Relaxed crystal structures

RbFeF4 (I-42m), relaxed in r2SCAN+U:
{"group": "I-42m", "cell": {"a": 5.787, "c": 7.259}, "sites": [["Rb", "2a", 0, 0, 0], ["Fe", "2b", 0, 0, 0.5], ["F", "8i", 0.179, 0.179, 0.3509]]}

Rb2FeF6 (I4/mmm), relaxed in r2SCAN+U:
{"group": "I4/mmm", "cell": {"a": 5.82, "c": 9.053}, "sites": [["Rb", "4d", 0, 0.5, 0.25], ["Fe", "2a", 0, 0, 0], ["F", "8h", 0.2182, 0.2182, 0], ["F", "4e", 0, 0, 0.214]]}

RbFeF5 (Cm), relaxed in r2SCAN+U:
{"group": "Cm", "cell": {"a": 6.719, "b": 7.441, "c": 5.093, "beta": 103.45}, "sites": [["Rb", "2a", 0.5, 0, 0.5], ["Fe", "2a", 0.0386, 0, -0.0137], ["F", "2a", 0.2933, 0, 0.9178], ["F", "4b", 0.0904, 0.166, 0.2425], ["F", "4b", 0.9091, 0.1633, 0.7586]]}

RbFeF5 (Immm), relaxed in r2SCAN+U:
{"group": "Immm", "cell": {"a": 4.06, "b": 6.209, "c": 8.455}, "sites": [["Rb", "2a", 0, 0, 0], ["Fe", "2c", 0.5, 0.5, 0], ["F", "2d", 0.5, 0, 0.5], ["F", "8l", 0, 0.204, 0.3541]]}

Rb2FeF6 (C2/m), relaxed in r2SCAN+U:
{"group": "C2/m", "cell": {"a": 10.337, "b": 5.742, "c": 4.765, "beta": 90.34}, "sites": [["Rb", "4i", 0.3264, 0, 0.7068], ["Fe", "2a", 0, 0, 0], ["F", "4i", 0.1619, 0, 0.2103], ["F", "8j", 0.9331, 0.2241, 0.2191]]}

Rb2FeF6 (I4/mmm), relaxed in HSE06:
{"group": "I4/mmm", "cell": {"a": 6.168, "c": 8.367}, "sites": [["Rb", "4d", 0, 0.5, 0.25], ["Fe", "2a", 0, 0, 0], ["F", "8h", 0.2067, 0.2067, 0], ["F", "4e", 0, 0, 0.2102]]}

FeF3 (R32), relaxed in r2SCAN+U:
{"group": "R32", "cell": {"a": 5.045, "c": 14.609}, "sites": [["Fe", "6c", 0, 0, 0.0931], ["F", "9d", 0.2825, 0, 0], ["F", "9e", 0.6298, 0, 0.5]]}

Rb2FeF7 (I4/mmm), relaxed in r2SCAN+U:
{"group": "I4/mmm", "cell": {"a": 6.232, "c": 8.278}, "sites": [["Rb", "4d", 0, 0.5, 0.25], ["Fe", "2a", 0, 0, 0], ["F", "8h", 0.2032, 0.2032, 0], ["F", "4e", 0, 0, 0.2312], ["F", "2b", 0, 0, 0.5]]}
